Relaxed structures from a DFT study of these cases:
- (dimethylamino)trimethylsilane adsorbed on α-cristobalite SiO2(101) with 4.9 NH2 per nm²
- the reaction N-H* + SiMe3(NMe2) → N-SiMe3* + HNMe2 (SiMe3(NMe2) = (dimethylamino)trimethylsilane) on α-cristobalite SiO2(101) with 4.9 NH2 per nm²

They can include metastable forms and reference structures, such as a clean host or a free molecule. Learned potentials proposed many of the starting structures, and made any amorphous part.

A slab (H24N8O56Si32), relaxed in r2SCAN+rVV10 with the first 40 atoms held:
120
Lattice="12.8567 0 0 -2.0524 12.6918 0 0 0 30" pbc="T T F"
H 7.08 2.814 6
H 3.353 5.987 6
H -0.375 9.16 6
H 8.755 12.333 6
H 1.73 0.184 6.474
H 10.859 3.357 6.474
H 7.132 6.53 6.474
H 3.405 9.703 6.474
O 5.86 1.102 7.332
O 2.133 4.275 7.332
O 11.262 7.448 7.332
O 7.535 10.621 7.332
Si 6.589 2.542 7.355
Si 2.862 5.715 7.355
Si -0.866 8.888 7.355
Si 8.264 12.061 7.355
Si 2.254 0.294 7.843
O 9.266 0.518 7.774
Si 11.383 3.467 7.843
O 5.539 3.691 7.774
Si 7.656 6.64 7.843
O 1.812 6.864 7.774
Si 3.929 9.813 7.843
O 10.942 10.037 7.774
O 0 2.816 7.898
O 9.129 5.989 7.898
O 5.402 9.162 7.898
O 1.675 12.335 7.898
Si 5.232 0.017 8.345
O 2.383 1.84 8.29
Si 1.505 3.19 8.345
O 11.512 5.013 8.29
Si 10.634 6.363 8.345
O 7.785 8.186 8.29
Si 6.907 9.536 8.345
O 4.058 11.358 8.29
O 7.806 2.577 8.414
O 4.078 5.75 8.414
O 0.351 8.923 8.414
O 9.48 12.096 8.414
Si 9.104 1.719 8.852
O 10.409 2.673 8.866
Si 5.376 4.892 8.852
O 6.681 5.846 8.866
Si 1.648 8.065 8.852
O 2.953 9.019 8.865
Si 10.778 11.238 8.852
O -0.774 12.192 8.866
O 5.265 0.655 9.823
O 1.537 3.827 9.824
O 10.667 7.001 9.823
O 6.941 10.174 9.823
O 8.901 1.157 10.354
O 5.171 4.329 10.354
O 1.445 7.501 10.353
O 10.575 10.674 10.353
Si 4.658 0.431 11.295
O 0.148 2.188 11.331
Si 0.931 3.604 11.296
O 9.282 5.357 11.329
Si 10.061 6.776 11.296
O 5.551 8.532 11.328
Si 6.333 9.948 11.295
O 1.824 11.706 11.33
O 3.638 1.635 11.634
O -0.089 4.808 11.634
O 9.039 7.979 11.633
O 5.312 11.152 11.633
Si 9.459 1.332 11.863
Si 5.732 4.505 11.861
Si 2.005 7.677 11.861
Si -1.722 10.85 11.861
O 10.932 0.69 11.995
O 7.205 3.861 11.99
O 3.478 7.033 11.993
O -0.249 10.207 11.993
O 9.568 2.886 12.301
O 5.842 6.059 12.297
O 2.115 9.231 12.296
O -1.613 12.404 12.297
O 5.856 0.453 12.379
Si 12.455 1.094 12.391
O 2.128 3.626 12.38
Si 8.726 4.268 12.39
O 11.258 6.8 12.381
Si 5 7.44 12.389
O 7.529 9.971 12.381
Si 1.273 10.612 12.389
Si 3.435 2.758 12.792
Si -0.293 5.93 12.792
Si 8.836 9.102 12.791
Si 5.109 12.275 12.79
O 8.464 0.545 12.873
O 4.737 3.72 12.873
O 1.01 6.893 12.873
O 10.139 10.064 12.871
N 8.943 4.93 13.949
N 5.222 8.1 13.949
N -0.176 1.749 13.952
N 1.497 11.268 13.95
H -0.357 2.742 14.079
H 8.775 5.926 14.067
H 5.051 9.095 14.072
H 1.319 12.261 14.076
N 3.183 2.005 14.303
N -0.545 5.177 14.303
N 8.585 8.35 14.302
N 4.856 11.519 14.3
H 3.878 11.404 14.545
H 2.205 1.895 14.554
H 11.335 5.068 14.556
H 7.608 8.242 14.556
H 12.32 1.23 14.74
H 8.563 4.423 14.736
H 4.855 7.587 14.737
H 1.133 10.751 14.737
H 3.73 2.313 15.091
H 0.004 5.483 15.09
H 9.136 8.655 15.088
H 5.393 11.839 15.092

A slab (C3H32N8O56Si33), relaxed in r2SCAN+rVV10 with the first 40 atoms held:
132
Lattice="12.8567 0 0 -2.0524 12.6918 0 0 0 30" pbc="T T F"
H 7.08 2.814 6
H 3.353 5.987 6
H -0.375 9.16 6
H 8.755 12.333 6
H 1.73 0.184 6.474
H 10.859 3.357 6.474
H 7.132 6.53 6.474
H 3.405 9.703 6.474
O 5.86 1.102 7.332
O 2.133 4.275 7.332
O 11.262 7.448 7.332
O 7.535 10.621 7.332
Si 6.589 2.542 7.355
Si 2.862 5.715 7.355
Si -0.866 8.888 7.355
Si 8.264 12.061 7.355
Si 2.254 0.294 7.843
O 9.266 0.518 7.774
Si 11.383 3.467 7.843
O 5.539 3.691 7.774
Si 7.656 6.64 7.843
O 1.812 6.864 7.774
Si 3.929 9.813 7.843
O 10.942 10.037 7.774
O 0 2.816 7.898
O 9.129 5.989 7.898
O 5.402 9.162 7.898
O 1.675 12.335 7.898
Si 5.232 0.017 8.345
O 2.383 1.84 8.29
Si 1.505 3.19 8.345
O 11.512 5.013 8.29
Si 10.634 6.363 8.345
O 7.785 8.186 8.29
Si 6.907 9.536 8.345
O 4.058 11.358 8.29
O 7.806 2.577 8.414
O 4.078 5.75 8.414
O 0.351 8.923 8.414
O 9.48 12.096 8.414
Si 9.104 1.721 8.848
O 10.409 2.674 8.866
Si 5.376 4.892 8.852
O 6.68 5.846 8.866
Si 1.649 8.065 8.852
O 2.954 9.019 8.866
Si 10.778 11.238 8.853
O -0.774 12.192 8.866
O 5.26 0.66 9.82
O 1.536 3.823 9.826
O 10.673 6.996 9.824
O 6.929 10.173 9.828
O 8.905 1.151 10.346
O 5.174 4.326 10.353
O 1.447 7.499 10.352
O 10.58 10.676 10.356
Si 4.654 0.431 11.291
O 0.149 2.184 11.339
Si 0.931 3.6 11.299
O 9.277 5.361 11.335
Si 10.063 6.774 11.295
O 5.56 8.52 11.338
Si 6.334 9.941 11.306
O 1.832 11.7 11.328
O 3.626 1.627 11.631
O -0.089 4.806 11.635
O 9.045 7.984 11.618
O 5.305 11.13 11.67
Si 9.466 1.333 11.851
Si 5.736 4.492 11.861
Si 2.008 7.671 11.86
Si -1.717 10.848 11.865
O 10.934 0.681 11.993
O 7.21 3.85 11.988
O 3.481 7.026 11.99
O -0.243 10.207 11.997
O 9.579 2.886 12.288
O 5.845 6.045 12.304
O 2.122 9.225 12.295
O -1.61 12.401 12.304
O 5.858 0.466 12.365
Si 12.455 1.089 12.397
O 2.128 3.624 12.385
Si 8.729 4.262 12.391
O 11.258 6.797 12.383
Si 5.003 7.425 12.392
O 7.535 9.964 12.387
Si 1.282 10.608 12.389
Si 3.432 2.749 12.792
Si -0.292 5.927 12.794
Si 8.845 9.094 12.788
Si 5.102 12.286 12.797
O 8.462 0.554 12.853
O 4.741 3.704 12.869
O 1.012 6.889 12.872
O 10.145 10.059 12.875
N -0.189 1.742 13.96
N 8.946 4.91 13.955
N 5.224 8.078 13.958
N 1.52 11.261 13.95
H -0.376 2.733 14.088
H 8.774 5.904 14.083
H 5.025 9.066 14.086
H 1.339 12.253 14.081
N 3.187 1.999 14.304
N -0.544 5.179 14.305
N 8.601 8.315 14.287
N 4.859 11.643 14.353
H 7.626 8.191 14.542
H 3.878 11.394 14.488
H 2.213 1.893 14.569
H 11.339 5.073 14.568
H 12.31 1.218 14.747
H 8.582 4.391 14.741
H 4.861 7.554 14.741
H 1.163 10.74 14.739
H 7.947 12.171 14.756
H 3.749 2.298 15.086
H 0.021 5.463 15.089
H 9.153 8.605 15.078
H 7.993 1.819 15.24
H 7.643 10.61 15.506
C 7.511 11.687 15.633
Si 5.704 12.121 15.795
C 7.597 1.272 16.099
H 6.551 1.563 16.225
H 8.073 12 16.517
H 8.147 1.589 16.989
H 5.032 10.102 17.074
C 4.919 11.181 17.208
H 3.849 11.398 17.275
H 5.369 11.446 18.167

A slab (C3H32N8O56Si33), relaxed in r2SCAN+rVV10 with the first 40 atoms held:
132
Lattice="12.8567 0 0 -2.0524 12.6918 0 0 0 30" pbc="T T F"
H 7.08 2.814 6
H 3.353 5.987 6
H -0.375 9.16 6
H 8.755 12.333 6
H 1.73 0.184 6.474
H 10.859 3.357 6.474
H 7.132 6.53 6.474
H 3.405 9.703 6.474
O 5.86 1.102 7.332
O 2.133 4.275 7.332
O 11.262 7.448 7.332
O 7.535 10.621 7.332
Si 6.589 2.542 7.355
Si 2.862 5.715 7.355
Si -0.866 8.888 7.355
Si 8.264 12.061 7.355
Si 2.254 0.294 7.843
O 9.266 0.518 7.774
Si 11.383 3.467 7.843
O 5.539 3.691 7.774
Si 7.656 6.64 7.843
O 1.812 6.864 7.774
Si 3.929 9.813 7.843
O 10.942 10.037 7.774
O 0 2.816 7.898
O 9.129 5.989 7.898
O 5.402 9.162 7.898
O 1.675 12.335 7.898
Si 5.232 0.017 8.345
O 2.383 1.84 8.29
Si 1.505 3.19 8.345
O 11.512 5.013 8.29
Si 10.634 6.363 8.345
O 7.785 8.186 8.29
Si 6.907 9.536 8.345
O 4.058 11.358 8.29
O 7.806 2.577 8.414
O 4.078 5.75 8.414
O 0.351 8.923 8.414
O 9.48 12.096 8.414
Si 9.104 1.721 8.848
O 10.409 2.674 8.866
Si 5.376 4.892 8.852
O 6.68 5.846 8.865
Si 1.648 8.065 8.852
O 2.953 9.018 8.865
Si 10.778 11.238 8.853
O -0.774 12.192 8.865
O 5.261 0.658 9.821
O 1.536 3.822 9.827
O 10.674 6.996 9.824
O 6.929 10.172 9.828
O 8.904 1.152 10.345
O 5.174 4.326 10.353
O 1.446 7.496 10.351
O 10.58 10.674 10.355
Si 4.656 0.429 11.293
O 0.153 2.181 11.341
Si 0.934 3.598 11.302
O 9.281 5.357 11.332
Si 10.066 6.772 11.296
O 5.561 8.517 11.337
Si 6.336 9.938 11.307
O 1.833 11.698 11.329
O 3.629 1.625 11.636
O -0.086 4.802 11.639
O 9.047 7.98 11.621
O 5.307 11.127 11.674
Si 9.469 1.332 11.849
Si 5.74 4.49 11.86
Si 2.011 7.667 11.858
Si -1.714 10.845 11.864
O 10.937 0.678 11.985
O 7.214 3.847 11.981
O 3.484 7.021 11.984
O -0.239 10.204 11.993
O 9.585 2.884 12.288
O 5.85 6.043 12.303
O 2.127 9.221 12.292
O -1.607 12.398 12.305
O 5.86 0.462 12.367
Si 12.457 1.085 12.396
O 2.132 3.622 12.386
Si 8.733 4.259 12.388
O 11.26 6.794 12.384
Si 5.004 7.422 12.39
O 7.536 9.96 12.389
Si 1.285 10.603 12.387
Si 3.437 2.749 12.795
Si -0.29 5.926 12.796
Si 8.847 9.091 12.789
Si 5.107 12.285 12.799
O 8.466 0.553 12.851
O 4.747 3.702 12.869
O 1.017 6.886 12.871
O 10.149 10.055 12.872
N -0.194 1.734 13.962
N 8.946 4.907 13.953
N 5.221 8.073 13.957
N 1.521 11.25 13.951
H -0.389 2.724 14.092
H 8.765 5.9 14.081
H 5.012 9.057 14.09
H 1.327 12.239 14.087
N 3.191 2.005 14.31
N -0.54 5.184 14.31
N 8.607 8.319 14.292
N 4.871 11.646 14.357
H 3.894 11.393 14.501
H 2.22 1.906 14.585
H 11.345 5.086 14.583
H 7.636 8.21 14.565
H 12.305 1.205 14.745
H 8.586 4.384 14.739
H 4.873 7.54 14.741
H 1.174 10.72 14.738
H 7.963 12.208 14.731
H 3.769 2.285 15.086
H 0.04 5.451 15.089
H 9.182 8.591 15.073
H 8.004 1.829 15.247
H 7.686 10.64 15.479
C 7.54 11.714 15.61
Si 5.73 12.127 15.791
C 7.606 1.275 16.102
H 6.557 1.557 16.221
H 8.104 12.033 16.491
H 8.146 1.595 16.998
H 5.096 10.096 17.069
C 4.975 11.173 17.211
H 3.905 11.38 17.301
H 5.442 11.437 18.163
